Relaxed structures from a DFT study of these cases:
- an O vacancy with added H near the interface of amorphous HfO2 on amorphous In2O3
- an O vacancy near the interface of amorphous HfO2 on amorphous In2O3

They can include metastable forms and reference structures, such as a clean host or a free molecule. Learned potentials proposed many of the starting structures, and made any amorphous part.

A periodic cell (HHf40In52O157, charge +3), relaxed in r2SCAN:
250
Lattice="11 0 0 0 11 0 0 0 26.2338" pbc="T T T"
O 10.899 9.499 0.028
Hf 5.405 5.492 0.173
Hf 7.735 8.22 0.234
O 9.522 7.181 0.275
O 5.845 9.494 0.253
O 10.953 4.595 0.506
In 9.823 0.226 0.591
O 1.108 0.834 0.556
O 3.807 6.532 0.602
O 7.729 0.881 0.734
In 1.743 5.753 0.71
O 2.727 3.708 0.981
O 2.813 9.681 1.13
In 5.736 0.361 1.38
In 0.795 2.878 1.373
In 4.367 8.343 1.486
O 3.798 1.296 1.593
O 8.671 9.384 1.721
O 9.949 1.952 1.853
O 6.567 7.446 1.854
In 10.671 8.387 1.939
In 7.971 2.801 1.973
O 5.547 4.662 1.968
O 1.425 7.312 2.19
In 2.156 0.149 2.454
O 6.113 2.058 2.639
In 4.21 3.097 2.682
O 8.326 4.668 2.901
O 1.107 4.808 2.937
O 0.21 10.217 3.142
O 5.609 10.155 3.229
O 1.406 1.953 3.285
In 6.612 5.838 3.305
In 7.386 8.982 3.34
In 10.18 5.3 3.532
O 4.201 7.531 3.451
O 9.878 7.412 3.7
In 10.334 1.335 3.861
In 2.363 6.466 3.851
O 8.294 1.881 4.043
O 3.551 4.465 4.234
In 6.383 0.882 4.495
O 2.682 10.536 4.506
O 4.362 1.914 4.654
O 10.456 3.38 4.68
In 1.602 3.581 4.669
O 7.059 7.382 4.661
In 4.213 9.039 4.907
O 7.847 10.262 4.943
In 0.831 9.592 5.105
O 6.49 4.777 5.195
O 2.253 8.035 5.41
In 8.364 3.467 5.451
O 1.368 5.546 5.648
In 9.019 7.473 5.643
O 10.649 0.418 5.712
O 9.261 5.432 5.661
In 4.852 3.605 5.811
In 3.186 0.843 6.113
O 6.73 2.267 6.197
O 5.082 10.611 6.23
O 1.805 2.531 6.498
O 10.396 8.829 6.506
In 6.226 6.356 6.597
O 4.655 7.816 6.684
In 8.95 10.443 6.656
In 10.784 4.908 7.015
In 2.709 6.663 7.08
O 7.625 7.864 7.214
O 4.531 5.113 7.336
O 9.67 3.023 7.357
In 0.272 1.458 7.505
O 4.208 2.278 7.513
O 1.865 10.833 7.548
In 5.949 1.112 7.721
In 5.756 9.143 7.976
O 7.404 10.613 8.116
O 1.612 4.974 8.178
O 7.414 5.077 8.281
O 10.133 6.487 8.302
O 10.104 10.946 8.444
In 2.778 3.373 8.535
In 0.291 9.069 8.603
O 1.755 7.605 8.677
O 4.682 10.777 9.023
In 8.246 7.019 9.1
In 8.586 3.373 9.167
In 5.727 4.38 9.225
O 6.089 7.514 9.297
O 1.369 2.014 9.382
O 6.546 2.318 9.351
In 2.617 0.186 9.541
In 0.67 5.982 9.751
O 9.46 8.701 9.808
O 10.303 4.313 9.894
In 8.608 10.732 10.005
O 3.964 4.168 10.117
O 1.364 9.814 10.416
O 9.187 1.837 10.611
In 5.544 0.829 10.751
O 6.681 10.021 10.88
In 0.212 2.864 11.027
O 7.261 4.274 10.967
H 7.6 5.201 11.031
O 3.552 1.116 11.215
In 5.869 8.029 11.276
O 7.859 6.867 11.421
O 3.821 7.243 11.38
O 1.565 4.667 11.481
O 0.496 7.125 11.494
In 3.56 5.268 11.907
In 9.677 8.245 11.884
In 2.084 8.505 11.854
O 9.003 10.276 12.071
In 8.122 2.683 12.313
O 6.613 1.283 12.433
O 0.874 1.863 12.755
O 9.716 4.193 12.755
In 3.021 2.184 12.922
In 0.307 5.565 13.032
O 4.39 3.729 13.06
O 5.888 8.717 13.225
In 7.141 10.376 13.214
In 8.139 5.611 13.302
O 0.274 9.125 13.325
O 3.175 9.044 13.505
O 9.636 6.998 13.57
In 10.268 10.933 13.574
O 9.26 1.756 13.92
O 7.198 3.666 14.071
O 3.998 6.086 14.17
O 1.422 4.117 14.258
O 3.624 1.039 14.519
O 6.643 6.144 14.586
Hf 0.109 2.698 14.684
O 8.852 9.509 14.683
In 2.251 10.431 14.739
Hf 5.311 4.402 14.82
O 0.846 6.585 14.799
Hf 4.57 8.129 14.753
O 6.907 0.451 15.1
O 0.531 0.607 15.119
Hf 10.515 8.135 15.209
Hf 7.928 2.311 15.577
O 9.639 3.76 15.614
Hf 2.432 5.6 15.584
O 6.24 8.529 15.839
O 1.258 8.938 15.779
O 3.541 3.89 15.88
O 3.915 9.815 15.996
Hf 4.902 0.677 16.163
O 5.893 2.703 16.159
O 9.194 6.599 16.26
O 3.384 7.261 16.351
O 9.145 0.952 16.514
Hf 7.14 6.92 16.518
Hf 8.078 10.181 16.51
O 0.851 2.494 16.598
O 5.674 5.419 16.708
O 10.081 9.531 16.95
Hf 9.373 4.807 17.319
Hf 0.085 0.763 17.427
O 8.016 3.293 17.447
O 1.75 5.112 17.395
O 6.243 10.805 17.446
Hf 2.288 8.561 17.461
O 3.637 1.22 17.574
Hf 2.552 3.154 17.658
O 7.861 8.445 17.761
O 1.543 10.441 17.929
Hf 6.229 4.052 18.011
O 0.647 7.54 18.131
O 7.638 5.671 18.261
O 4.39 3.475 18.526
O 10.605 4.495 18.785
Hf 9.914 8.672 18.844
O 8.453 10.468 18.789
O 1.496 1.718 18.927
O 10.085 1.581 19.026
Hf 6.551 9.736 19.118
O 3.227 9.088 19.229
Hf 2.933 0.195 19.397
Hf 1.205 5.867 19.403
O 5.85 7.881 19.4
O 2.128 3.929 19.633
O 3.139 6.34 19.568
O 9.05 7.231 19.906
O 4.981 10.812 19.878
Hf 0.235 2.96 20.135
O 6.11 4.517 20.076
Hf 7.133 6.446 20.267
O 10.476 9.933 20.268
Hf 8.931 0.633 20.428
Hf 4.084 3.686 20.511
O 7.199 1.821 20.579
Hf 4.039 7.692 20.568
O 0.507 7.454 20.672
O 3.64 1.732 20.794
O 7.186 10.244 21.044
O 0.293 4.938 21.184
O 1.929 10.752 21.194
O 9.579 2.511 21.325
O 8.437 5.151 21.283
Hf 5.631 0.798 21.55
O 5.488 6.692 21.592
Hf 7.463 3.5 21.82
Hf 0.851 9.117 21.771
Hf 9.889 6.555 21.856
O 1.077 2.484 21.988
O 3.202 4.75 21.956
O 7.818 7.601 22.006
O 5.374 2.874 22.131
O 2.78 8.039 22.094
O 9.312 0.143 22.368
O 10.015 8.545 22.663
O 4.254 10.908 22.705
Hf 2.473 1.068 22.813
Hf 8.048 9.575 22.884
Hf 1.308 4.452 23.031
O 6.49 4.777 23.209
Hf 10.233 1.791 23.277
O 0.569 6.439 23.267
O 6.77 0.317 23.479
O 8.21 2.747 23.478
Hf 6.598 6.776 23.466
Hf 4.446 4.391 23.567
O 6.193 8.807 23.673
O 0.808 0.576 23.785
O 2.988 2.824 23.794
O 9.089 6.306 23.914
O 1.171 9.009 23.856
O 10.753 3.661 24.036
Hf 2.649 7.299 24.07
O 4.661 6.377 24.155
O 2.526 5.232 24.465
Hf 5.041 10.295 24.522
Hf 10.475 7.876 24.71
O 3.143 0.424 24.844
O 8.601 9.061 24.82
O 3.548 8.907 24.931
O 9.358 1.108 24.999
Hf 7.435 1.774 25.078
In 9.41 4.772 25.356
O 4.97 3.822 25.453
O 5.493 1.115 25.566
O 6.883 6.583 25.565
O 1.281 7.346 25.638
Hf 1.811 10.084 25.576
In 3.535 2.228 25.862
O 7.876 3.556 26.139

A periodic cell (HHf40In52O157, charge +3), relaxed in r2SCAN:
250
Lattice="11 0 0 0 11 0 0 0 26.2338" pbc="T T T"
O 10.905 9.496 0.024
Hf 5.383 5.487 0.157
Hf 7.736 8.213 0.238
O 9.522 7.185 0.288
O 5.842 9.492 0.257
O 1.115 0.838 0.541
O 10.933 4.597 0.529
In 9.812 0.211 0.593
O 3.792 6.536 0.601
O 7.723 0.879 0.734
In 1.727 5.759 0.76
O 2.724 3.715 0.976
O 2.817 9.699 1.12
In 0.796 2.867 1.344
In 5.735 0.366 1.385
In 4.357 8.348 1.476
O 3.804 1.31 1.594
O 8.677 9.403 1.715
O 9.949 1.947 1.835
O 6.584 7.468 1.872
In 10.669 8.407 1.946
In 7.974 2.801 1.97
O 5.544 4.68 1.964
O 1.433 7.36 2.202
In 2.159 0.164 2.445
O 6.116 2.069 2.641
In 4.214 3.111 2.69
O 1.131 4.862 2.932
O 8.316 4.653 2.951
O 0.213 10.242 3.138
O 5.614 10.173 3.24
O 1.419 1.982 3.265
In 6.609 5.856 3.305
In 7.397 9 3.342
O 4.205 7.554 3.448
In 10.187 5.324 3.516
O 9.852 7.427 3.693
In 10.348 1.352 3.844
In 2.366 6.501 3.863
O 8.302 1.875 4.037
O 3.562 4.493 4.247
In 6.386 0.901 4.51
O 2.689 10.575 4.501
O 10.464 3.406 4.621
O 4.38 1.952 4.664
In 1.606 3.612 4.66
O 7.058 7.404 4.669
In 4.217 9.086 4.883
O 7.845 10.27 4.954
In 0.837 9.629 5.109
O 6.496 4.817 5.212
In 8.375 3.5 5.396
O 2.246 8.07 5.404
O 10.667 0.444 5.698
O 9.282 5.447 5.673
O 1.369 5.573 5.654
In 9.023 7.486 5.659
In 4.863 3.644 5.833
In 3.203 0.878 6.115
O 6.754 2.306 6.205
O 5.098 10.659 6.228
O 1.817 2.564 6.487
O 10.389 8.861 6.502
In 6.188 6.43 6.566
In 8.96 10.492 6.648
O 4.63 7.88 6.66
In 10.795 4.934 7.042
In 2.703 6.71 7.086
O 7.624 7.845 7.236
O 9.688 3.018 7.284
O 4.589 5.165 7.369
In 0.3 1.478 7.489
O 4.213 2.319 7.516
O 1.878 10.856 7.534
In 5.963 1.184 7.745
In 5.745 9.195 7.963
O 7.401 10.658 8.108
O 1.647 5.014 8.18
O 10.146 6.529 8.313
O 10.103 10.995 8.433
O 7.497 5.058 8.512
In 2.791 3.401 8.562
In 0.273 9.081 8.601
O 1.758 7.642 8.685
O 4.679 10.832 9.01
In 8.623 3.312 9.085
In 8.242 7.037 9.142
O 6.014 7.526 9.249
In 5.731 4.513 9.343
O 1.382 2.027 9.38
O 6.555 2.409 9.398
In 2.61 0.197 9.54
O 10.349 4.264 9.775
In 0.673 5.997 9.754
O 9.471 8.751 9.791
In 8.602 10.743 9.997
O 3.936 4.219 10.15
O 1.346 9.84 10.418
O 9.153 1.858 10.607
In 5.538 0.855 10.752
O 6.66 10.046 10.851
In 0.2 2.869 11.022
O 3.547 1.133 11.214
In 5.803 8.079 11.222
O 7.834 7.082 11.338
O 3.768 7.261 11.366
O 6.725 4.366 11.5
O 1.507 4.673 11.502
O 0.454 7.122 11.493
In 9.655 8.273 11.884
In 2.038 8.508 11.852
H 5.957 3.978 11.981
In 3.488 5.301 11.959
O 8.978 10.309 12.072
In 8.113 2.657 12.35
O 6.589 1.273 12.45
O 9.567 4.241 12.565
O 0.862 1.857 12.754
In 3.013 2.174 12.932
O 4.419 3.713 13.021
In 0.181 5.537 13.036
In 7.944 5.668 12.97
O 5.847 8.715 13.194
In 7.117 10.357 13.212
O 0.24 9.104 13.312
O 9.543 6.953 13.539
O 3.145 9.03 13.504
In 10.251 10.916 13.586
O 9.281 1.757 13.932
O 7.155 3.569 14.14
O 3.961 6.057 14.134
O 1.382 4.095 14.242
O 3.614 1.026 14.531
O 6.639 6.088 14.523
Hf 0.126 2.647 14.721
Hf 4.547 8.103 14.732
O 8.833 9.484 14.674
Hf 5.329 4.366 14.835
O 0.812 6.552 14.769
In 2.245 10.402 14.76
O 6.904 0.432 15.105
O 0.529 0.562 15.129
Hf 10.486 8.093 15.187
Hf 7.922 2.292 15.598
O 9.663 3.734 15.615
Hf 2.404 5.566 15.562
O 6.228 8.482 15.801
O 1.239 8.886 15.772
O 3.526 3.863 15.86
O 3.909 9.784 15.998
Hf 4.901 0.655 16.172
O 5.882 2.666 16.222
O 9.221 6.591 16.268
O 3.369 7.221 16.327
O 9.156 0.915 16.516
Hf 7.156 6.883 16.454
Hf 8.075 10.155 16.507
O 0.865 2.444 16.614
O 5.688 5.393 16.68
O 10.074 9.494 16.942
Hf 9.384 4.792 17.311
Hf 0.082 0.719 17.441
O 1.737 5.081 17.383
O 6.237 10.764 17.442
O 8.032 3.276 17.456
Hf 2.283 8.524 17.452
O 3.64 1.197 17.586
Hf 2.556 3.127 17.662
O 7.838 8.412 17.736
O 1.553 10.408 17.915
Hf 6.237 4.033 18.007
O 0.649 7.51 18.143
O 7.635 5.659 18.238
O 4.388 3.478 18.519
O 10.604 4.468 18.786
Hf 9.907 8.639 18.831
O 8.453 10.429 18.787
O 1.494 1.681 18.938
O 10.081 1.551 19.029
Hf 6.549 9.7 19.115
O 3.22 9.05 19.23
Hf 2.933 0.159 19.397
Hf 1.204 5.838 19.405
O 5.846 7.854 19.416
O 2.125 3.898 19.628
O 3.14 6.304 19.569
O 9.049 7.202 19.9
O 4.98 10.78 19.875
Hf 0.233 2.93 20.136
O 6.121 4.49 20.073
Hf 7.134 6.419 20.26
O 10.483 9.898 20.254
Hf 8.928 0.603 20.428
Hf 4.088 3.661 20.506
O 7.201 1.795 20.576
Hf 4.037 7.656 20.574
O 0.511 7.418 20.683
O 3.645 1.706 20.789
O 7.187 10.22 21.042
O 0.293 4.908 21.185
O 1.931 10.723 21.198
O 9.578 2.484 21.326
O 8.438 5.128 21.285
Hf 5.633 0.773 21.544
O 5.49 6.656 21.599
Hf 7.467 3.476 21.82
Hf 0.852 9.087 21.77
O 3.203 4.723 21.946
Hf 9.889 6.531 21.86
O 1.075 2.454 21.99
O 7.819 7.579 22.003
O 5.377 2.852 22.125
O 2.78 8.007 22.104
O 9.32 0.114 22.364
O 10.015 8.521 22.664
O 4.258 10.885 22.702
Hf 2.479 1.047 22.81
Hf 8.048 9.551 22.884
Hf 1.311 4.429 23.03
O 6.497 4.752 23.215
Hf 10.237 1.764 23.277
O 0.553 6.407 23.276
O 6.773 0.298 23.476
O 8.22 2.731 23.479
Hf 6.61 6.751 23.47
Hf 4.447 4.374 23.558
O 6.197 8.784 23.678
O 0.817 0.549 23.793
O 2.989 2.807 23.788
O 9.073 6.287 23.92
O 1.17 8.982 23.86
O 10.765 3.629 24.048
Hf 2.649 7.28 24.085
O 4.673 6.355 24.172
O 2.539 5.214 24.444
Hf 5.045 10.28 24.523
Hf 10.475 7.858 24.717
O 3.154 0.416 24.837
O 8.604 9.047 24.82
O 3.546 8.896 24.936
O 9.355 1.081 24.995
Hf 7.434 1.758 25.076
In 9.413 4.745 25.345
O 4.97 3.806 25.447
O 5.495 1.102 25.562
O 6.879 6.574 25.58
O 1.272 7.311 25.643
Hf 1.808 10.089 25.563
In 3.535 2.222 25.861
O 7.881 3.541 26.138

A periodic cell (HHf40In52O157, charge +3), relaxed in r2SCAN:
250
Lattice="11 0 0 0 11 0 0 0 26.2338" pbc="T T T"
O 10.935 9.518 0.032
Hf 5.36 5.534 0.11
Hf 7.75 8.251 0.218
O 9.539 7.221 0.3
O 5.869 9.532 0.252
O 1.126 0.88 0.538
O 10.971 4.622 0.452
In 9.845 0.238 0.611
O 3.808 6.594 0.651
O 7.734 0.908 0.753
In 1.741 5.789 0.759
O 2.744 3.76 0.973
O 2.847 9.736 1.129
In 0.795 2.922 1.343
In 5.729 0.424 1.371
In 4.401 8.404 1.532
O 3.807 1.365 1.585
O 8.71 9.431 1.7
O 9.956 1.988 1.849
O 5.598 4.724 1.916
O 6.594 7.548 1.872
In 7.981 2.835 1.958
In 10.686 8.418 1.952
O 1.469 7.388 2.202
In 2.158 0.215 2.429
In 4.219 3.21 2.642
O 6.112 2.127 2.65
O 8.388 4.686 2.933
O 1.109 4.853 2.887
O 0.211 10.274 3.108
In 6.712 5.905 3.212
O 5.587 10.233 3.198
O 1.395 2.019 3.259
In 7.407 9.122 3.31
O 4.261 7.666 3.54
In 10.233 5.367 3.591
In 2.416 6.559 3.846
O 9.998 7.472 3.792
In 10.349 1.426 3.866
O 8.301 1.955 4.047
O 3.542 4.666 4.19
In 6.335 0.999 4.504
O 2.633 10.661 4.513
O 4.232 2.162 4.595
In 1.665 3.642 4.624
O 7.219 7.484 4.585
O 10.509 3.447 4.744
In 4.207 9.274 4.911
O 7.826 10.381 4.901
O 6.438 4.965 5.141
In 0.809 9.642 5.066
In 8.325 3.551 5.399
O 2.263 8.122 5.407
O 1.296 5.618 5.6
O 10.667 0.466 5.688
O 9.229 5.434 5.673
In 4.838 3.779 5.789
In 9.089 7.466 5.753
In 3.166 1.01 6.103
O 5.073 10.986 6.056
O 6.685 2.455 6.184
In 6.055 6.758 6.21
O 1.774 2.623 6.503
O 10.402 8.901 6.522
In 8.958 10.522 6.591
O 4.706 8.249 6.734
In 10.795 4.795 6.954
In 2.536 6.748 7.036
O 4.434 5.508 7.116
O 7.595 7.724 7.293
O 9.643 2.983 7.366
In 0.275 1.484 7.509
O 4.256 2.525 7.505
O 1.859 10.928 7.556
In 5.943 1.227 7.71
O 7.382 10.615 7.953
O 1.615 4.968 8.16
O 10.147 6.429 8.185
In 5.828 9.194 8.282
O 10.064 10.998 8.438
In 0.258 9.131 8.621
In 2.771 3.376 8.658
O 1.705 7.642 8.696
O 7.405 4.925 8.856
O 4.59 10.904 8.925
In 5.399 5.312 9.015
In 8.315 6.888 9.129
In 8.562 3.183 9.183
O 5.907 7.302 9.326
O 1.327 2.056 9.423
O 6.854 1.876 9.49
In 2.562 0.229 9.571
In 0.615 5.951 9.706
O 9.458 8.685 9.748
In 8.515 10.746 9.939
O 10.183 4.335 9.956
O 4.051 4.288 10.067
O 6.544 9.782 10.412
O 1.338 9.832 10.451
In 5.518 0.694 10.75
O 9.27 1.768 10.728
H 7.381 4.659 10.742
In 0.143 2.901 11.104
O 3.547 1.141 11.225
O 7.872 6.978 11.345
In 5.889 7.939 11.329
O 1.588 4.614 11.445
O 3.825 7.182 11.392
O 0.491 7.077 11.455
O 7.168 4.262 11.605
In 9.654 8.199 11.847
In 2.075 8.45 11.825
In 3.578 5.2 11.956
O 8.9 10.202 12.032
O 6.62 0.964 12.433
In 8.055 2.464 12.382
O 0.847 1.703 12.728
O 9.908 3.947 12.863
In 2.995 2.137 12.987
In 0.326 5.506 13.011
O 4.4 3.647 13.077
In 8.127 5.472 13.083
O 5.835 8.732 13.21
O 0.2 9.066 13.27
In 10.423 10.983 13.287
In 7.235 10.228 13.435
O 9.622 6.858 13.5
O 3.117 9.021 13.497
O 9.235 1.601 13.955
O 7.185 3.453 14.141
O 1.49 3.987 14.205
O 4.029 6.029 14.156
O 6.758 5.985 14.533
O 3.632 0.98 14.562
Hf 0.07 2.651 14.646
O 8.783 9.344 14.736
Hf 5.367 4.311 14.816
O 0.863 6.505 14.761
Hf 4.5 8.083 14.751
In 2.226 10.398 14.781
O 0.489 0.541 15.077
O 6.914 0.396 15.191
Hf 10.486 8.065 15.167
Hf 2.446 5.511 15.563
Hf 7.935 2.239 15.654
O 9.637 3.673 15.654
O 6.174 8.405 15.802
O 1.233 8.851 15.751
O 3.569 3.824 15.882
O 3.877 9.749 16.026
Hf 4.91 0.618 16.199
O 5.898 2.628 16.244
O 9.255 6.551 16.266
O 3.361 7.188 16.329
Hf 7.171 6.847 16.437
O 9.164 0.881 16.578
O 0.872 2.431 16.568
Hf 8.112 10.12 16.562
O 5.7 5.367 16.666
O 10.096 9.454 16.957
Hf 9.384 4.764 17.331
Hf 0.104 0.723 17.412
O 1.754 5.051 17.379
Hf 2.29 8.514 17.441
O 8.03 3.244 17.505
O 6.229 10.698 17.471
O 3.663 1.171 17.612
Hf 2.558 3.098 17.651
O 7.842 8.373 17.741
O 1.571 10.4 17.888
Hf 6.232 4.018 18.007
O 0.673 7.485 18.147
O 7.639 5.641 18.236
O 4.388 3.461 18.523
O 10.618 4.449 18.794
Hf 9.939 8.609 18.843
O 8.463 10.386 18.808
O 1.504 1.663 18.923
O 10.102 1.525 19.032
Hf 6.556 9.661 19.138
O 3.206 9.019 19.238
Hf 2.939 0.135 19.398
Hf 1.22 5.817 19.404
O 5.843 7.82 19.423
O 2.129 3.875 19.629
O 3.16 6.263 19.583
O 9.064 7.171 19.901
O 4.978 10.736 19.895
Hf 0.245 2.91 20.134
O 6.125 4.481 20.076
Hf 7.145 6.399 20.258
O 10.504 9.881 20.259
Hf 8.94 0.593 20.424
Hf 4.088 3.65 20.502
O 7.209 1.782 20.575
Hf 4.043 7.63 20.578
O 0.52 7.407 20.68
O 3.659 1.69 20.784
O 7.193 10.214 21.054
O 0.306 4.902 21.189
O 1.941 10.717 21.204
O 9.585 2.476 21.322
O 8.443 5.119 21.299
Hf 5.639 0.761 21.541
O 5.501 6.643 21.619
Hf 7.473 3.462 21.818
Hf 0.863 9.078 21.766
O 3.21 4.719 21.945
Hf 9.901 6.523 21.86
O 1.086 2.442 21.988
O 7.829 7.582 21.992
O 5.384 2.846 22.128
O 2.789 7.994 22.107
O 9.338 0.108 22.36
O 10.029 8.514 22.663
O 4.271 10.881 22.708
Hf 2.492 1.042 22.811
Hf 8.063 9.549 22.882
Hf 1.324 4.429 23.029
O 6.514 4.742 23.228
Hf 10.252 1.755 23.274
O 0.552 6.404 23.29
O 6.789 0.291 23.479
O 8.235 2.721 23.475
Hf 4.463 4.372 23.548
Hf 6.644 6.743 23.469
O 6.228 8.775 23.703
O 0.834 0.549 23.803
O 2.989 2.814 23.784
O 9.062 6.301 23.92
O 1.185 8.987 23.857
O 10.768 3.625 24.024
Hf 2.665 7.29 24.086
O 4.7 6.351 24.204
O 2.556 5.228 24.44
Hf 5.067 10.286 24.529
Hf 10.492 7.873 24.72
O 3.172 0.425 24.84
O 8.642 9.074 24.817
O 3.564 8.905 24.931
O 9.373 1.08 25.002
Hf 7.454 1.758 25.075
In 9.422 4.741 25.314
O 4.965 3.82 25.443
O 5.508 1.126 25.55
O 6.902 6.592 25.593
O 1.295 7.339 25.646
Hf 1.829 10.093 25.563
In 3.528 2.242 25.851
O 7.903 3.543 26.124

A periodic cell (HHf40In52O157, charge +3), relaxed in r2SCAN:
250
Lattice="11 0 0 0 11 0 0 0 26.2338" pbc="T T T"
O 10.925 9.513 0.031
Hf 5.368 5.519 0.133
Hf 7.756 8.236 0.241
O 5.869 9.52 0.246
O 9.543 7.203 0.289
O 0.001 4.608 0.434
O 1.121 0.877 0.543
In 9.848 0.242 0.631
O 3.814 6.584 0.65
O 7.744 0.905 0.762
In 1.751 5.787 0.769
O 2.758 3.752 0.98
O 2.845 9.735 1.124
In 5.741 0.409 1.379
In 0.804 2.92 1.355
In 4.397 8.398 1.536
O 3.815 1.354 1.594
O 8.711 9.413 1.709
O 9.953 1.996 1.87
O 5.617 4.709 1.929
O 6.587 7.539 1.876
In 7.983 2.866 1.977
In 10.699 8.419 1.961
O 1.482 7.384 2.201
In 2.16 0.212 2.439
O 6.131 2.108 2.649
In 4.239 3.195 2.653
O 8.429 4.785 2.746
O 1.107 4.849 2.893
O 0.223 10.272 3.1
In 6.733 5.896 3.229
O 5.596 10.225 3.203
O 1.397 2.02 3.268
In 7.403 9.107 3.326
O 4.248 7.665 3.53
In 10.219 5.349 3.581
O 10.018 7.473 3.787
In 10.337 1.476 3.895
In 2.417 6.563 3.862
O 8.309 2.081 4.094
O 3.576 4.647 4.179
In 6.355 1.006 4.513
O 2.652 10.664 4.514
O 4.268 2.139 4.611
In 1.704 3.646 4.623
O 7.207 7.474 4.609
O 10.557 3.472 4.816
O 7.886 10.438 4.845
In 4.219 9.244 4.927
O 6.483 4.915 5.136
In 0.823 9.662 5.059
O 2.275 8.143 5.423
In 8.337 3.55 5.594
O 9.249 5.452 5.628
O 1.394 5.63 5.611
O 10.675 0.495 5.69
In 9.12 7.483 5.735
In 4.862 3.755 5.807
In 3.186 0.991 6.113
O 5.082 10.932 6.067
O 6.684 2.404 6.223
In 6.135 6.66 6.302
O 1.813 2.63 6.51
O 10.422 8.929 6.509
In 8.964 10.525 6.584
O 4.705 8.149 6.736
In 10.854 4.82 6.901
In 2.652 6.783 7.061
O 4.485 5.424 7.169
O 7.627 7.808 7.262
O 9.659 3.055 7.448
In 0.269 1.535 7.506
O 4.275 2.457 7.526
O 1.837 10.927 7.572
In 5.966 1.177 7.74
O 7.382 10.565 7.93
O 10.194 6.452 8.107
O 1.654 5.01 8.16
O 7.464 4.972 8.317
In 5.829 9.144 8.274
O 10.06 0.051 8.419
In 2.824 3.428 8.619
In 0.312 9.208 8.591
O 1.757 7.693 8.709
O 4.598 10.86 8.94
In 8.365 6.911 9.037
In 5.584 5.178 9.066
In 8.513 3.363 9.298
O 5.904 7.239 9.285
O 1.372 2.104 9.399
O 6.952 1.757 9.516
In 2.59 0.283 9.559
In 0.627 6.02 9.656
O 9.531 8.721 9.705
In 8.513 10.808 9.904
O 10.225 4.443 10.036
O 4.136 4.247 10.066
O 6.564 9.754 10.415
O 1.368 9.893 10.458
In 5.532 0.648 10.765
O 9.343 1.817 10.761
In 0.198 2.921 11.047
O 7.36 4.146 11.078
O 7.935 6.923 11.15
O 3.572 1.157 11.234
H 7.739 5.034 11.265
In 6 7.873 11.299
O 1.666 4.607 11.442
O 0.554 7.118 11.439
O 3.907 7.167 11.392
In 2.19 8.447 11.681
In 9.624 8.152 11.785
In 3.651 5.188 11.921
O 8.894 10.188 11.991
In 8.036 2.534 12.327
O 6.637 0.989 12.441
O 0.854 1.728 12.701
In 0.429 5.549 12.938
In 3.007 2.176 12.979
O 10.012 3.963 12.988
O 4.463 3.649 13.077
In 10.425 0.039 13.175
O 5.847 8.7 13.184
O 0.128 9.095 13.295
O 3.089 9.011 13.442
In 7.238 10.218 13.395
O 9.658 6.86 13.468
O 9.212 1.623 13.929
O 7.216 3.471 14.123
In 8.597 5.208 14.102
O 1.542 3.968 14.19
O 4.032 6.018 14.169
O 3.618 0.988 14.539
Hf 0.079 2.664 14.605
O 6.746 5.94 14.647
Hf 4.478 8.085 14.702
O 8.716 9.311 14.73
In 2.201 10.407 14.704
Hf 5.336 4.315 14.841
O 0.818 6.47 14.79
O 0.478 0.568 15.03
Hf 10.491 8.132 15.089
O 6.889 0.364 15.179
Hf 7.9 2.156 15.632
O 9.576 3.741 15.601
Hf 2.428 5.509 15.57
O 1.234 8.875 15.715
O 6.111 8.388 15.818
O 3.555 3.816 15.891
O 3.846 9.752 15.973
Hf 4.876 0.584 16.183
O 5.884 2.61 16.206
O 9.097 6.404 16.153
O 3.336 7.197 16.306
Hf 7.048 6.837 16.541
Hf 8.095 10.073 16.547
O 9.149 0.853 16.558
O 0.811 2.468 16.568
O 5.622 5.331 16.762
O 10.071 9.398 16.925
Hf 0.089 0.738 17.398
Hf 9.323 4.725 17.395
O 1.757 5.045 17.389
Hf 2.26 8.519 17.414
O 8.013 3.191 17.487
O 6.213 10.678 17.464
O 3.63 1.14 17.591
Hf 2.54 3.093 17.653
O 7.845 8.344 17.74
O 1.518 10.39 17.898
Hf 6.211 3.961 18.042
O 0.657 7.47 18.126
O 7.629 5.587 18.287
O 4.377 3.388 18.537
O 10.61 4.444 18.806
O 8.46 10.369 18.797
O 1.494 1.663 18.91
Hf 9.941 8.606 18.853
O 10.09 1.523 19.02
Hf 6.548 9.65 19.137
O 3.196 9.018 19.2
Hf 2.923 0.123 19.398
Hf 1.216 5.816 19.406
O 5.838 7.796 19.38
O 2.123 3.87 19.63
O 3.15 6.266 19.587
O 9.037 7.182 19.899
O 4.965 10.706 19.906
Hf 0.242 2.902 20.144
O 6.088 4.464 20.093
Hf 7.121 6.391 20.295
O 10.49 9.886 20.266
Hf 8.936 0.577 20.422
Hf 4.074 3.622 20.519
O 7.196 1.77 20.564
Hf 4.031 7.645 20.563
O 0.494 7.411 20.66
O 3.644 1.665 20.79
O 7.193 10.198 21.047
O 0.304 4.897 21.189
O 1.929 10.706 21.199
O 9.58 2.459 21.317
O 8.443 5.097 21.281
Hf 5.636 0.739 21.554
O 5.484 6.676 21.612
Hf 7.463 3.446 21.819
Hf 0.852 9.072 21.772
O 3.205 4.706 21.947
Hf 9.889 6.513 21.864
O 1.084 2.437 21.987
O 7.823 7.556 22.004
O 5.373 2.819 22.138
O 2.772 7.991 22.09
O 9.324 0.102 22.363
O 10.018 8.506 22.662
O 4.257 10.867 22.712
Hf 2.488 1.034 22.818
Hf 8.055 9.541 22.889
Hf 1.315 4.422 23.035
O 6.496 4.75 23.191
Hf 10.241 1.747 23.281
O 0.551 6.404 23.279
O 6.777 0.279 23.472
O 8.218 2.702 23.47
Hf 6.629 6.744 23.492
Hf 4.452 4.367 23.558
O 6.212 8.772 23.688
O 0.826 0.542 23.798
O 2.979 2.807 23.792
O 9.063 6.288 23.919
O 1.178 8.984 23.855
O 10.75 3.625 24.015
Hf 2.657 7.286 24.082
O 4.692 6.347 24.2
O 2.551 5.223 24.436
Hf 5.061 10.277 24.537
Hf 10.486 7.867 24.723
O 3.167 0.42 24.845
O 8.624 9.054 24.818
O 3.556 8.899 24.926
O 9.373 1.072 25.008
Hf 7.455 1.756 25.091
In 9.425 4.752 25.341
O 4.971 3.813 25.444
O 5.51 1.115 25.556
O 6.9 6.58 25.597
O 1.295 7.332 25.642
Hf 1.824 10.087 25.571
In 3.533 2.233 25.863
O 7.902 3.535 26.115
